Relaxed crystal structures

Pd5AgHg2 (P4/mmm), relaxed in r2SCAN:
{"group": "P4/mmm", "cell": {"a": 4.563, "c": 6.339}, "sites": [["Pd", "4i", 0, 0.5, 0.2476], ["Pd", "1c", 0.5, 0.5, 0], ["Hg", "1a", 0, 0, 0], ["Hg", "1d", 0.5, 0.5, 0.5], ["Ag", "1b", 0, 0, 0.5]]}

Pd5AgHg2 (I4/mmm), relaxed in r2SCAN:
{"group": "I4/mmm", "cell": {"a": 5.884, "c": 7.584}, "sites": [["Pd", "8f", 0.25, 0.25, 0.25], ["Pd", "2b", 0, 0, 0.5], ["Hg", "4c", 0, 0.5, 0], ["Ag", "2a", 0, 0, 0]]}

Pd4Ag3Hg (Pmmm), relaxed in r2SCAN:
{"group": "Pmmm", "cell": {"a": 8.433, "b": 4.231, "c": 3.677}, "sites": [["Hg", "1a", 0, 0, 0], ["Ag", "1b", 0.5, 0, 0], ["Ag", "2k", 0.2554, 0.5, 0], ["Pd", "2j", 0.2512, 0, 0.5], ["Pd", "1g", 0, 0.5, 0.5], ["Pd", "1h", 0.5, 0.5, 0.5]]}
